Relaxed structures: GaAs0.125Sb0.875/In0.0625Ga0.9375Sb on In0.0625Ga0.9375Sb(001)

Each layer is strained to the substrate's lattice, and an alloy is one quasirandom cell.

Bulk GaAs0.125Sb0.875, strained in its (001) plane (2 As, 16 Ga and 14 Sb atoms), relaxed in r2SCAN+rVV10:
32
Lattice="8.6762 0 0 0 8.6762 0 0 0 11.9568" pbc="T T T"
Ga 4.334 4.339 0.746
Ga 4.241 0 0.83
Ga 0.005 4.325 0.775
Ga 0.102 0.015 0.852
As 2.19 0.019 2.274
Sb 6.492 0.013 2.264
Sb 2.188 4.33 2.27
Sb 6.489 4.32 2.269
Ga 2.258 2.081 3.736
Ga 6.504 6.51 3.736
Ga 2.179 6.608 3.662
Ga 6.406 2.159 3.812
As 4.32 2.148 5.2
Sb 0.008 2.151 5.202
Sb 0.018 6.524 5.204
Sb 4.325 6.522 5.21
Ga 4.337 0.098 6.644
Ga 4.323 4.236 6.621
Ga 8.674 0.004 6.723
Ga 0.013 4.333 6.699
Sb 2.184 0.018 8.193
Sb 6.49 0.018 8.195
Sb 2.185 4.319 8.19
Sb 6.492 4.319 8.196
Ga 2.168 2.169 9.715
Ga 6.509 2.152 9.742
Ga 2.186 6.506 9.688
Ga 6.491 6.524 9.715
Sb 0.019 2.154 11.24
Sb 4.32 2.152 11.236
Sb 0.02 6.523 11.235
Sb 4.32 6.525 11.234

A superlattice of the two layers (4 As, 46 Ga, 2 In and 44 Sb atoms), relaxed in r2SCAN:
96
Lattice="8.6762 0 0 0 8.6762 0 0 0 36.3494" pbc="T T T"
Ga 0.007 4.309 0.747
Ga 0.108 0.029 0.825
Ga 4.233 0.002 0.797
Ga 4.334 4.338 0.753
Sb 6.49 0.018 2.235
As 2.191 0.024 2.256
Sb 2.181 4.323 2.261
Sb 6.497 4.313 2.257
Ga 2.179 6.608 3.645
Ga 2.258 2.08 3.733
Ga 6.506 6.513 3.714
Ga 6.406 2.153 3.8
Sb 0.007 2.15 5.194
As 4.321 2.148 5.196
Sb 0.017 6.525 5.189
Sb 4.328 6.521 5.195
Ga 4.338 0.096 6.637
Ga 4.325 4.236 6.62
Ga -0.001 0.001 6.711
Ga 0.012 4.334 6.69
Sb 2.181 0.014 8.185
Sb 6.495 0.018 8.186
Sb 2.182 4.319 8.188
Sb 6.494 4.318 8.196
Ga 6.515 2.147 9.741
Ga 2.165 2.164 9.711
Ga 2.183 6.508 9.689
Ga 6.494 6.528 9.71
Sb 4.322 2.141 11.227
Sb 0.017 6.521 11.243
Sb 4.323 6.535 11.226
Sb 0.021 2.154 11.25
Ga 4.335 4.339 12.671
Ga 0.104 0.014 12.822
Ga 4.245 0 12.801
Ga 0.005 4.326 12.75
As 2.194 0.016 14.247
Sb 6.493 0.012 14.249
Sb 2.213 4.331 14.215
Sb 6.463 4.319 14.216
Ga 2.197 6.595 15.628
Ga 2.28 2.093 15.698
Ga 6.482 6.492 15.706
Ga 6.381 2.174 15.782
Sb 0.012 2.232 17.119
Sb 0.02 6.443 17.131
As 4.312 2.147 17.206
Sb 4.32 6.527 17.218
Ga 4.31 4.235 18.63
Ga 4.334 0.103 18.671
Ga 0.028 4.328 18.702
In 8.672 0.008 18.757
Sb 2.187 4.314 20.232
Sb 6.49 4.314 20.183
Sb 2.276 0.024 20.32
Sb 6.394 0.025 20.318
Ga 6.465 6.477 21.75
Ga 2.188 2.19 21.815
Ga 6.488 2.201 21.8
Ga 2.211 6.488 21.767
Sb 4.341 2.189 23.343
Sb 8.673 2.174 23.307
Sb 4.342 6.49 23.328
Sb 8.673 6.505 23.255
Ga 4.338 4.343 24.849
Ga -0.001 4.351 24.819
Ga 4.341 8.674 24.844
Ga 8.674 8.666 24.818
Sb 2.176 4.345 26.346
Sb 6.499 4.344 26.345
Sb 2.164 8.673 26.369
Sb 6.512 8.673 26.368
Ga 2.184 2.189 27.881
Ga 6.491 2.186 27.876
Ga 2.185 6.491 27.888
Ga 6.49 6.493 27.881
Sb 4.342 2.172 29.443
Sb 8.672 2.258 29.365
Sb 8.671 6.42 29.366
Sb 4.343 6.506 29.443
In 0 0.001 30.974
Ga 4.35 4.342 30.987
Ga 8.664 4.339 30.982
Ga 4.339 8.674 30.979
Sb 2.167 4.344 32.497
Sb 6.509 4.342 32.554
Sb 2.254 8.672 32.585
Sb 6.423 8.673 32.59
Ga 2.191 2.193 34.045
Ga 6.488 2.162 34.095
Ga 2.176 6.484 34.067
Ga 6.498 6.514 34.111
Sb 0.026 2.151 35.571
Sb 4.315 2.173 35.61
Sb 0.022 6.523 35.625
Sb 4.314 6.505 35.615
